Relaxed structures from a DFT study of P on N's site at the I1 stacking fault on (0001) in InN (P63mc)

They can include metastable forms and reference structures, such as a clean host or a free molecule. Learned potentials proposed many of the starting structures, and made any amorphous part.

A guest at one site (In108N107P), relaxed in r2SCAN:
216
Lattice="10.6427 -6.1446 0 0 12.2892 0 -1.7738 1.0241 25.7689" pbc="T T T"
N 5.321 -3.072 2.155
N 8.869 -3.075 2.161
N -0.001 0 2.158
N 3.548 0.001 2.159
N 7.093 0.001 2.152
N 1.774 3.072 2.161
N 5.321 3.07 2.159
N 8.868 3.071 2.155
N 0.001 6.145 2.161
N 3.546 6.144 2.159
N 7.095 6.144 2.154
N 1.773 9.216 2.154
In 5.324 -1.025 2.844
In 8.866 -1.023 2.839
In 7.097 2.046 2.844
In 5.323 5.121 2.84
In 8.866 5.119 2.843
In 0 8.195 2.844
In 3.547 8.195 2.843
In 7.092 8.191 2.844
In 1.774 11.263 2.84
In 0 2.048 2.85
In 3.548 2.048 2.85
In 1.774 5.12 2.85
N 5.326 -1.027 5.01
N 8.863 -1.021 5.004
N -0.002 2.047 5.021
N 3.549 2.047 5.02
N 7.1 2.045 5.01
N 1.774 5.122 5.021
N 5.326 5.123 5.004
N 8.864 5.117 5.009
N 0 8.198 5.01
N 3.547 8.198 5.009
N 7.09 8.189 5.01
N 1.774 11.259 5.004
In 5.321 -3.073 5.707
In 8.859 -3.067 5.689
In 3.548 -0.011 5.69
In 7.094 0 5.707
In 1.774 3.072 5.707
In 5.331 3.077 5.69
In 8.869 3.072 5.707
In -0.01 6.15 5.689
In 7.096 6.145 5.707
In 3.557 6.15 5.69
In 1.774 9.215 5.707
In -0.001 12.278 5.69
N 5.321 -3.073 7.875
N 8.849 -3.063 7.852
N 3.548 -0.023 7.853
N 7.093 0 7.875
N 1.773 3.072 7.887
N 5.34 3.082 7.853
N 8.868 3.072 7.875
N 7.096 6.145 7.875
N -0.019 6.156 7.853
N 3.566 6.156 7.853
N 1.773 9.215 7.875
N -0.001 12.266 7.853
In -0.033 2.029 8.502
In 3.58 2.029 8.503
In 1.773 5.158 8.502
In 5.323 -1.027 8.569
In 8.867 -1.024 8.569
In 7.098 2.047 8.569
In 5.322 5.121 8.569
In 8.866 5.117 8.569
In -0.001 8.195 8.568
In 3.548 8.195 8.569
In 7.092 8.191 8.568
In 1.773 11.263 8.569
N 1.773 -1.022 10.741
N 5.324 -1.025 10.736
N 8.871 -1.026 10.741
N -0.047 2.02 10.66
N 3.594 2.02 10.66
N 7.096 2.045 10.736
N 5.319 5.118 10.741
N 8.866 5.119 10.736
N 1.773 5.174 10.66
N 0.001 8.194 10.736
N 3.546 8.194 10.736
N 7.093 8.19 10.736
In 1.773 3.071 11.131
In 8.868 -3.075 11.435
In 3.549 0 11.436
In 7.094 -0.001 11.438
In 5.321 3.069 11.435
In 8.869 3.071 11.425
In 0.001 6.145 11.435
In 3.545 6.145 11.435
In 7.095 6.144 11.438
In 1.773 9.215 11.438
In 5.321 9.216 11.425
In -0.002 12.289 11.435
N 5.321 -3.073 13.596
N 8.786 -3.07 13.614
N 3.586 -0.074 13.614
N 7.077 0.009 13.617
P 1.774 3.071 13.583
N 5.404 3.074 13.614
N 8.869 3.071 13.596
N -0.044 6.214 13.614
N 3.591 6.214 13.614
N 7.113 6.154 13.617
N 1.774 9.195 13.617
N -0.039 12.215 13.614
In 8.885 -5.112 14.324
In 7.042 -2.029 14.322
In 5.305 1.033 14.324
In 8.825 1.059 14.322
In 7.148 4.115 14.322
In 1.774 7.149 14.324
In 5.364 7.203 14.322
In -0.01 10.185 14.322
In 3.556 10.185 14.322
In 1.773 0.775 14.398
In -0.215 4.219 14.398
In 3.763 4.22 14.398
N 8.871 -5.12 16.496
N 7.085 -2.046 16.495
N 5.318 1.025 16.496
N 8.861 1.03 16.494
N 7.104 4.099 16.495
N 1.773 7.165 16.496
N 5.329 7.174 16.495
N -0.002 10.23 16.495
N 3.549 10.23 16.495
N 1.773 0.975 16.551
N -0.042 4.119 16.551
N 3.588 4.119 16.551
In 1.773 3.071 17.124
In 5.321 -3.073 17.2
In 8.844 -3.081 17.214
In 3.566 -0.018 17.214
In 7.094 0 17.189
In 5.345 3.064 17.214
In 8.869 3.071 17.2
In 7.096 6.145 17.189
In -0.006 6.168 17.214
In 3.553 6.168 17.214
In 1.773 9.214 17.189
In -0.019 12.271 17.214
N 1.774 3.072 19.313
N 5.321 -3.073 19.365
N 8.861 -3.077 19.376
N 3.555 -0.006 19.376
N 7.096 -0.001 19.358
N 5.33 3.068 19.376
N 8.869 3.072 19.365
N 7.094 6.144 19.358
N -0.001 6.153 19.375
N 3.548 6.153 19.376
N 1.774 9.217 19.358
N -0.008 12.283 19.376
In 1.773 1.031 20.03
In 0.006 4.092 20.03
In 3.541 4.092 20.03
In 7.092 -2.045 20.058
In 5.326 1.021 20.061
In 8.864 1.024 20.058
In 7.098 4.099 20.058
In 1.774 7.174 20.061
In 5.326 7.169 20.058
In 8.864 7.165 20.061
In 0.001 10.236 20.058
In 3.546 10.236 20.058
N 7.094 -2.047 22.223
N 1.773 1.027 22.202
N 5.323 1.023 22.225
N 8.867 1.023 22.223
N 0.002 4.095 22.203
N 3.545 4.095 22.202
N 7.096 4.098 22.222
N 1.773 7.169 22.224
N 5.323 7.168 22.223
N 8.868 7.168 22.225
N 0.001 10.239 22.223
N 3.547 10.238 22.222
In 5.322 -3.072 22.91
In 8.872 -3.07 22.902
In 0.004 0.002 22.902
In 3.543 0.001 22.9
In 7.095 0 22.914
In 1.773 3.072 22.9
In 5.318 3.075 22.9
In 8.869 3.071 22.91
In -0.001 6.14 22.902
In 3.547 6.14 22.902
In 7.096 6.145 22.912
In 1.774 9.215 22.912
N 5.322 -3.072 25.075
N 8.871 -3.071 25.07
N 0.001 0.001 25.07
N 3.545 0 25.068
N 7.096 -0.001 25.079
N 1.773 3.072 25.068
N 5.319 3.074 25.068
N 8.868 3.071 25.075
N 0 6.142 25.07
N 3.547 6.142 25.07
N 7.096 6.144 25.077
N 1.774 9.216 25.077
In 7.097 -2.05 25.762
In 3.548 -2.047 25.759
In -1.773 1.025 25.759
In 1.774 1.025 25.76
In 5.319 1.025 25.755
In 0.001 4.095 25.762
In 3.546 4.095 25.76
In 7.093 4.095 25.759
In -1.772 7.168 25.762
In 1.773 7.166 25.76
In 5.32 7.168 25.758
In 0 10.242 25.758

A guest at one site (In108N107P), relaxed in r2SCAN:
216
Lattice="10.6427 -6.1446 0 0 12.2892 0 -1.7738 1.0241 25.7689" pbc="T T T"
N 8.863 -3.069 2.149
N 7.099 -0.003 2.142
N 8.874 3.076 2.149
N -0.007 6.147 2.149
N 3.547 6.15 2.142
N 7.101 6.147 2.149
N 1.774 9.21 2.149
N 5.32 9.21 2.149
N -0.005 12.286 2.142
N 3.547 -0.003 2.156
N 1.771 3.073 2.157
N 5.324 3.073 2.156
In 7.095 -4.097 2.846
In 5.33 -1.03 2.828
In 8.868 -1.024 2.847
In -0.01 2.043 2.827
In 3.547 2.048 2.839
In 7.104 2.043 2.828
In 1.773 5.131 2.827
In 5.322 5.131 2.827
In 8.869 5.12 2.847
In 0 8.193 2.846
In 3.547 8.192 2.847
In 1.764 11.259 2.827
N 7.095 -4.097 5.013
N 5.339 -1.036 4.991
N 8.867 -1.023 5.015
N -0.02 2.039 4.991
N 3.547 2.048 5.016
N 7.114 2.039 4.991
N 1.772 5.142 4.991
N 5.323 5.142 4.99
N 8.87 5.121 5.016
N 0 8.193 5.013
N 3.547 8.191 5.016
N 1.756 11.253 4.991
In 3.547 -0.034 5.638
In 1.744 3.089 5.638
In 5.35 3.089 5.638
In 8.865 -3.071 5.706
In 0.002 0.001 5.709
In 7.092 0.001 5.709
In 8.872 3.074 5.706
In -0.003 6.147 5.706
In 3.547 6.141 5.709
In 7.098 6.147 5.706
In 1.773 9.213 5.706
In 5.321 9.213 5.706
N 3.547 -0.048 7.793
N 1.732 3.096 7.792
N 5.362 3.096 7.793
N 8.865 -3.067 7.874
N 0.013 0.008 7.884
N 7.081 0.008 7.884
N 8.872 3.078 7.874
N -0.007 6.145 7.874
N 3.547 6.128 7.884
N 7.101 6.145 7.874
N 1.776 9.211 7.874
N 5.318 9.211 7.874
In 3.547 2.048 8.289
In 7.095 -4.096 8.562
In 1.786 -1.028 8.571
In 5.309 -1.028 8.571
In 8.859 -1.019 8.568
In 0.002 2.061 8.571
In 7.092 2.061 8.571
In 1.764 5.112 8.571
In 5.331 5.112 8.571
In 8.878 5.126 8.568
In 0 8.193 8.562
In 3.547 8.182 8.568
N 7.095 -4.096 10.728
N 5.35 -1.101 10.744
N 8.844 -1.01 10.739
P 3.548 2.048 10.743
N -0.081 2.062 10.744
N 7.176 2.062 10.744
N 8.894 5.135 10.739
N 1.721 5.184 10.744
N 5.374 5.184 10.744
N 0 8.192 10.728
N 3.547 8.164 10.739
N 1.745 11.188 10.744
In 8.814 -3.045 11.447
In 0.023 0.013 11.435
In 7.072 0.013 11.435
In 8.923 3.1 11.447
In 3.547 6.117 11.435
In -0.051 6.177 11.447
In 7.146 6.178 11.447
In 1.77 9.156 11.447
In 5.324 9.156 11.447
In 3.547 -0.25 11.547
In 1.557 3.197 11.547
In 5.537 3.197 11.547
N 8.852 -3.059 13.625
N 0.009 0.005 13.614
N 7.085 0.005 13.614
N 8.885 3.085 13.626
N 3.547 6.133 13.614
N -0.02 6.151 13.625
N 7.114 6.152 13.625
N 1.777 9.196 13.625
N 5.317 9.196 13.626
N 3.547 -0.055 13.703
N 1.726 3.099 13.703
N 5.368 3.099 13.703
In 8.882 -5.107 14.322
In 7.075 -2.043 14.323
In 1.776 1.025 14.326
In 5.318 1.025 14.326
In 8.854 1.038 14.323
In 3.547 4.093 14.326
In 1.768 7.149 14.323
In 5.326 7.149 14.323
In 0.019 10.246 14.323
In -0.047 4.123 14.374
In 7.141 4.123 14.374
In 3.547 10.187 14.374
N 8.873 -5.116 16.492
N 7.088 -2.047 16.492
N 1.774 1.024 16.496
N 5.32 1.024 16.496
N 8.863 1.028 16.492
N -0.015 4.104 16.529
N 3.547 4.095 16.496
N 7.109 4.104 16.529
N 1.771 7.162 16.492
N 5.322 7.161 16.492
N 0.006 10.242 16.492
N 3.547 10.224 16.529
In 8.857 -3.073 17.196
In 0.002 0.001 17.186
In 3.547 -0.003 17.18
In 7.092 0.001 17.186
In 1.771 3.073 17.181
In 5.323 3.073 17.18
In 8.88 3.072 17.196
In 3.547 6.141 17.186
In -0.007 6.154 17.196
In 7.101 6.154 17.196
In 1.767 9.206 17.196
In 5.326 9.206 17.196
N 3.547 -0.001 19.35
N 5.321 3.072 19.35
N 8.865 -3.073 19.361
N -0.001 0 19.353
N 7.095 0 19.354
N 1.773 3.072 19.35
N 8.872 3.071 19.36
N -0.002 6.147 19.361
N 3.547 6.144 19.353
N 7.096 6.148 19.361
N 1.771 9.213 19.361
N 5.323 9.213 19.36
In 8.871 -5.12 20.049
In 3.547 -2.048 20.038
In 7.093 -2.047 20.048
In 1.774 1.025 20.04
In 5.319 1.025 20.039
In 8.867 1.024 20.048
In 0 4.096 20.04
In 3.547 4.094 20.04
In 7.094 4.096 20.038
In 1.774 7.166 20.049
In 5.319 7.166 20.048
In 0 10.243 20.048
N 8.87 -5.12 22.215
N 3.547 -2.048 22.206
N 7.094 -2.048 22.212
N 1.773 1.024 22.208
N 5.32 1.024 22.207
N 8.868 1.024 22.212
N 0 4.096 22.208
N 3.546 4.095 22.208
N 7.094 4.095 22.206
N 1.774 7.167 22.215
N 5.319 7.167 22.212
N -0.001 10.242 22.212
In 8.869 -3.071 22.899
In 0.002 0 22.901
In 3.546 -0.001 22.896
In 7.093 0 22.896
In 1.773 3.072 22.898
In 5.321 3.072 22.896
In 8.868 3.073 22.896
In -0.002 6.143 22.899
In 3.548 6.142 22.901
In 7.094 6.143 22.895
In 1.774 9.217 22.895
In 5.32 9.217 22.896
N 5.32 -3.073 25.062
N 8.868 -3.071 25.067
N 0.001 -0.001 25.067
N 3.546 -0.002 25.064
N 7.095 0 25.061
N 1.773 3.072 25.067
N 5.322 3.073 25.064
N 8.868 3.072 25.062
N -0.002 6.144 25.067
N 3.549 6.144 25.067
N 7.094 6.143 25.06
N 1.774 9.218 25.06
In 5.322 1.023 25.747
In 1.773 7.171 25.747
In 8.866 7.167 25.747
In 7.092 -2.047 25.752
In 1.774 1.023 25.755
In 8.865 1.025 25.752
In -0.001 4.096 25.756
In 3.548 4.096 25.755
In 7.097 4.098 25.752
In 5.324 7.169 25.752
In 0 10.237 25.752
In 3.547 10.238 25.752

A guest at one site (In108N107P), relaxed in r2SCAN:
216
Lattice="10.6427 -6.1446 0 0 12.2892 0 -1.7738 1.0241 25.7689" pbc="T T T"
In 8.87 -3.073 0.006
In 8.869 3.072 0.006
In 0 6.144 0.003
In 3.547 6.145 0.006
In 7.095 6.144 0.003
N 5.322 -3.071 2.16
N 8.869 -3.073 2.17
N 0.001 -0.001 2.164
N 3.548 0 2.161
N 7.094 -0.002 2.16
N 1.775 3.072 2.164
N 5.32 3.071 2.161
N 8.869 3.072 2.17
N 0.001 6.144 2.167
N 3.547 6.144 2.17
N 7.096 6.144 2.167
N 1.774 9.218 2.161
In 7.093 2.047 2.848
In 3.548 8.195 2.848
In 7.094 -4.096 2.852
In 1.775 -1.024 2.852
In 5.322 -1.024 2.852
In 8.868 -1.023 2.852
In 0.002 2.047 2.852
In 3.548 2.047 2.852
In 1.774 5.12 2.855
In 5.322 5.118 2.852
In 8.87 5.121 2.855
In 0.002 8.193 2.852
N 7.095 -4.097 5.016
N 1.775 -1.025 5.019
N 5.324 -1.026 5.02
N 8.869 -1.024 5.016
N 0 2.048 5.019
N 3.549 2.048 5.019
N 7.095 2.047 5.014
N 1.774 5.123 5.022
N 5.321 5.12 5.016
N 8.867 5.119 5.022
N 0.001 8.193 5.016
N 3.548 8.194 5.014
In 8.866 -3.071 5.705
In 3.55 -0.001 5.704
In 7.098 0.001 5.706
In 1.774 3.073 5.705
In 5.325 3.073 5.706
In 8.868 3.068 5.705
In -0.003 6.147 5.706
In 3.551 6.147 5.705
In 7.092 6.146 5.706
In 1.775 9.214 5.706
In 5.322 9.214 5.706
In -0.001 12.288 5.705
N 8.864 -3.069 7.871
N 3.553 -0.003 7.872
N 7.103 0.002 7.871
N 1.774 3.077 7.872
N 5.328 3.075 7.871
N 8.867 3.064 7.87
N -0.006 6.15 7.871
N 7.088 6.147 7.871
N 3.554 6.15 7.87
N 1.774 9.21 7.871
N 5.324 9.209 7.871
N -0.004 12.286 7.872
In 5.334 -1.032 8.546
In -0.004 2.051 8.548
In 3.553 2.05 8.548
In 1.774 5.134 8.545
In 8.857 5.113 8.545
In 1.774 11.259 8.548
In 7.097 -4.099 8.571
In 8.872 -1.025 8.571
In 7.094 2.046 8.571
In 5.319 5.12 8.571
In -0.001 8.195 8.571
In 3.549 8.195 8.572
N 5.35 -1.041 10.706
N 8.878 -1.028 10.74
N -0.002 2.049 10.713
N 3.551 2.049 10.713
N 7.089 2.042 10.74
N 5.314 5.117 10.74
N 8.842 5.104 10.705
N 1.775 5.152 10.705
N -0.001 8.201 10.74
N 3.55 8.201 10.74
N 7.103 8.187 10.74
N 1.775 11.262 10.713
In 5.33 -3.074 11.433
In 8.877 -3.077 11.437
In 3.575 -0.016 11.358
In 7.101 -0.007 11.433
In 1.774 3.103 11.357
In 5.315 3.068 11.438
In 8.861 3.07 11.433
In 7.09 6.138 11.432
In 0.004 6.152 11.432
In 3.545 6.152 11.433
In 1.774 9.224 11.438
In -0.026 12.273 11.357
N 3.589 -0.024 13.519
N 1.775 3.118 13.518
N -0.04 12.265 13.518
N 5.331 -3.072 13.607
N 8.883 -3.081 13.617
N 7.099 -0.009 13.607
N 5.309 3.064 13.618
N 8.86 3.073 13.607
N 7.092 6.135 13.607
N 0.007 6.151 13.607
N 3.542 6.151 13.607
N 1.774 9.232 13.618
In 1.774 1.023 14.024
In 7.107 -2.055 14.313
In 3.558 -2.041 14.306
In 5.319 1.011 14.306
In 8.87 1.023 14.297
In 0.013 4.1 14.306
In 3.536 4.1 14.306
In 7.084 4.089 14.313
In 1.774 7.181 14.313
In 5.322 7.168 14.297
In 8.872 7.155 14.306
In -0.009 10.249 14.306
N 7.119 -2.062 16.485
P 1.774 1.023 16.471
N 5.403 1.012 16.479
N 8.869 1.023 16.463
N 7.072 4.082 16.485
N -0.031 4.171 16.479
N 3.579 4.172 16.479
N 1.774 7.195 16.485
N 5.322 7.168 16.463
N 8.788 7.157 16.479
N -0.05 10.175 16.479
N 3.598 10.175 16.479
In 8.893 -3.087 17.178
In 7.149 -0.023 17.183
In 8.823 3.036 17.183
In 5.298 3.058 17.178
In 7.042 6.122 17.183
In -0.007 6.201 17.183
In 3.556 6.202 17.183
In 1.774 9.244 17.178
In 5.368 9.181 17.183
In 3.765 -0.126 17.273
In 1.774 3.322 17.273
In -0.217 12.163 17.273
N 8.874 -3.076 19.352
N 3.59 -0.025 19.423
N 7.105 -0.004 19.356
N 1.774 3.12 19.422
N 5.317 3.069 19.353
N 8.861 3.065 19.356
N 7.086 6.14 19.356
N -0.001 6.154 19.355
N 3.549 6.154 19.356
N 1.774 9.222 19.353
N 5.33 9.21 19.356
N -0.041 12.265 19.422
In 7.099 -2.051 20.048
In 1.774 1.024 19.993
In 7.092 4.094 20.048
In 1.774 7.172 20.048
In 5.348 1.032 20.078
In 8.869 1.024 20.06
In -0.021 4.114 20.078
In 3.569 4.114 20.078
In 5.322 7.168 20.06
In 8.843 7.177 20.078
In -0.005 10.213 20.078
In 3.554 10.213 20.078
N 8.86 -5.116 22.239
N 7.095 -2.048 22.217
N 1.774 1.024 22.18
N 5.331 1.028 22.239
N 8.869 1.024 22.226
N -0.008 4.102 22.239
N 3.556 4.102 22.239
N 7.096 4.096 22.217
N 1.774 7.168 22.217
N 5.321 7.168 22.226
N -0.001 10.231 22.239
N 3.548 10.23 22.239
In 5.327 -3.074 22.919
In 8.864 -3.07 22.924
In 0.006 0.003 22.893
In 3.542 0.003 22.892
In 7.099 -0.005 22.919
In 1.774 3.066 22.893
In 5.327 3.075 22.924
In 8.863 3.071 22.919
In 0.002 6.15 22.919
In 3.546 6.15 22.919
In 7.091 6.14 22.919
In 1.774 9.21 22.924
N 5.324 -3.073 25.084
N 8.868 -3.072 25.088
N 0.002 0.001 25.065
N 3.546 0.001 25.064
N 7.097 -0.002 25.084
N 1.773 3.07 25.065
N 5.323 3.073 25.087
N 8.867 3.072 25.084
N 0.001 6.146 25.084
N 3.547 6.147 25.084
N 7.094 6.143 25.084
N 1.774 9.215 25.087
In 3.549 -2.044 25.762
In -1.771 1.021 25.765
In 1.774 1.024 25.761
In 5.318 1.021 25.762
In 0.004 4.095 25.765
In 3.544 4.095 25.762
In -0.001 10.245 25.762

A guest at one site (In108N107P), relaxed in r2SCAN:
216
Lattice="10.6427 -6.1446 0 0 12.2892 0 -1.7738 1.0241 25.7689" pbc="T T T"
N 8.848 -3.062 2.128
N 3.55 -0.023 2.128
N 5.342 3.082 2.128
N -0.019 6.158 2.128
N 3.567 6.158 2.128
N -0.002 12.266 2.128
N 5.322 -3.072 2.152
N 7.096 0 2.153
N 1.774 3.073 2.155
N 8.869 3.073 2.152
N 7.094 6.144 2.153
N 1.774 9.218 2.153
In 1.774 -1.022 2.847
In 5.325 -1.026 2.845
In 8.871 -1.025 2.847
In -0.031 2.031 2.772
In 3.579 2.031 2.773
In 7.099 2.046 2.845
In 5.32 5.12 2.847
In 8.866 5.119 2.845
In 1.774 5.157 2.773
In 0 8.197 2.845
In 3.548 8.197 2.845
In 7.092 8.191 2.845
N -0.043 2.023 4.927
N 3.592 2.023 4.927
N 1.774 5.171 4.927
N 1.774 -1.01 5.021
N 5.329 -1.024 5.014
N 8.881 -1.031 5.021
N 7.099 2.042 5.014
N 5.31 5.114 5.021
N 8.862 5.121 5.014
N 0.004 8.199 5.013
N 3.544 8.199 5.014
N 7.092 8.186 5.013
In 1.774 3.072 5.41
In 5.322 -3.072 5.699
In 8.872 -3.084 5.708
In -0.008 0.008 5.708
In 3.556 0.008 5.708
In 7.105 -0.005 5.712
In 5.319 3.061 5.708
In 8.869 3.072 5.699
In 0.011 6.148 5.708
In 3.537 6.148 5.708
In 7.086 6.139 5.712
In 1.774 9.227 5.712
N 5.322 -3.072 7.864
N 8.788 -3.083 7.881
N 3.597 -0.065 7.881
N 7.119 -0.014 7.885
P 1.774 3.072 7.86
N 5.403 3.062 7.881
N 8.869 3.072 7.864
N 7.072 6.131 7.885
N -0.031 6.22 7.88
N 3.58 6.22 7.881
N 1.774 9.243 7.885
N -0.049 12.223 7.881
In 5.368 -1.059 8.584
In 1.774 -0.997 8.58
In 8.893 -1.038 8.58
In 7.149 2.026 8.584
In 5.298 5.107 8.58
In 8.823 5.085 8.584
In -0.007 8.25 8.584
In 7.042 8.17 8.584
In 3.555 8.25 8.584
In -0.214 1.924 8.671
In 3.762 1.925 8.671
In 1.774 5.368 8.671
N 1.774 -1.018 10.755
N 5.33 -1.031 10.756
N 8.875 -1.028 10.754
N -0.041 2.024 10.82
N 3.589 2.024 10.82
N 7.105 2.044 10.756
N 5.316 5.117 10.754
N 8.861 5.113 10.756
N 1.774 5.168 10.819
N -0.001 8.203 10.756
N 3.549 8.203 10.756
N 7.086 8.188 10.756
In 1.774 3.072 11.398
In 5.322 -3.073 11.465
In 8.844 -3.066 11.481
In 3.555 -0.026 11.481
In 7.099 -0.003 11.451
In 5.347 3.078 11.481
In 8.869 3.072 11.465
In 7.092 6.142 11.451
In -0.018 6.163 11.481
In 3.566 6.163 11.481
In 1.774 9.221 11.451
In -0.007 12.263 11.481
N 5.321 -3.073 13.636
N 8.86 -3.068 13.648
N 3.548 -0.011 13.648
N 7.093 0.001 13.626
N 1.773 3.072 13.592
N 5.33 3.076 13.648
N 8.869 3.071 13.636
N -0.009 6.149 13.648
N 3.556 6.149 13.648
N 7.097 6.145 13.626
N 1.773 9.214 13.626
N -0.001 12.278 13.648
In 8.869 -5.121 14.328
In 7.089 -2.042 14.337
In 1.773 1.031 14.317
In 5.321 1.024 14.328
In 8.86 1.025 14.337
In 0.006 4.092 14.317
In 3.54 4.092 14.317
In 7.101 4.103 14.336
In 1.773 7.167 14.328
In 5.33 7.17 14.337
In 0.003 10.232 14.337
In 3.544 10.232 14.336
N 8.869 -5.12 16.494
N 7.093 -2.046 16.501
N 1.773 1.027 16.486
N 5.321 1.023 16.494
N 8.865 1.024 16.501
N 0.002 4.095 16.486
N 3.544 4.095 16.486
N 7.097 4.098 16.5
N 1.773 7.167 16.494
N 5.324 7.169 16.501
N 0.001 10.238 16.501
N 3.546 10.237 16.5
In 5.321 -3.072 17.188
In 8.871 -3.071 17.18
In 0.002 0.001 17.179
In 3.544 0.001 17.177
In 7.092 0.001 17.19
In 1.773 3.072 17.182
In 5.319 3.074 17.177
In 8.868 3.071 17.188
In -0.001 6.141 17.18
In 3.547 6.141 17.179
In 7.098 6.146 17.188
In 1.773 9.213 17.188
N 8.87 -3.071 19.347
N 0 0.001 19.346
N 3.546 0 19.344
N 1.773 3.073 19.349
N 5.32 3.073 19.344
N 0 6.143 19.347
N 3.546 6.143 19.346
N 5.321 -3.072 19.352
N 7.095 0 19.354
N 8.868 3.072 19.352
N 7.096 6.145 19.352
N 1.774 9.215 19.352
In 8.87 -5.119 20.037
In 3.547 -2.047 20.035
In 7.096 -2.049 20.039
In 1.774 1.024 20.037
In 5.318 1.026 20.033
In 8.87 1.024 20.039
In 0 4.096 20.039
In 3.547 4.096 20.037
In 7.093 4.096 20.035
In 1.773 7.167 20.037
In 5.32 7.168 20.034
In 0 10.242 20.034
N 8.868 -5.12 22.204
N 3.547 -2.047 22.2
N 7.095 -2.05 22.205
N 1.775 1.024 22.204
N 5.319 1.025 22.197
N 8.87 1.025 22.205
N 0 4.097 22.207
N 3.548 4.095 22.204
N 7.094 4.096 22.2
N 1.773 7.169 22.204
N 5.321 7.169 22.199
N 0 10.241 22.199
In 8.868 -3.072 22.895
In 3.55 -0.001 22.89
In 7.092 0.002 22.884
In 1.774 3.072 22.894
In 5.323 3.071 22.89
In 8.869 3.076 22.89
In 0 6.145 22.895
In 3.549 6.146 22.885
In 7.092 6.144 22.889
In 1.773 9.22 22.889
In 5.318 9.215 22.89
In 0 12.287 22.886
N 7.09 0.003 25.048
N 3.553 6.148 25.049
N 0 12.284 25.049
N 8.866 -3.074 25.064
N 3.554 -0.003 25.056
N 1.777 3.071 25.064
N 5.327 3.069 25.056
N 8.869 3.08 25.055
N 0 6.148 25.064
N 7.089 6.142 25.055
N 1.774 9.224 25.055
N 5.315 9.214 25.055
In 7.085 -2.043 25.734
In 1.775 1.013 25.734
In 8.859 1.031 25.734
In 0 4.097 25.746
In 3.558 4.102 25.734
In 1.783 7.176 25.734
In 8.868 7.157 25.734
In 3.547 -2.048 25.754
In 5.321 1.024 25.754
In 7.095 4.097 25.754
In 5.322 7.169 25.753
In 0 10.241 25.753
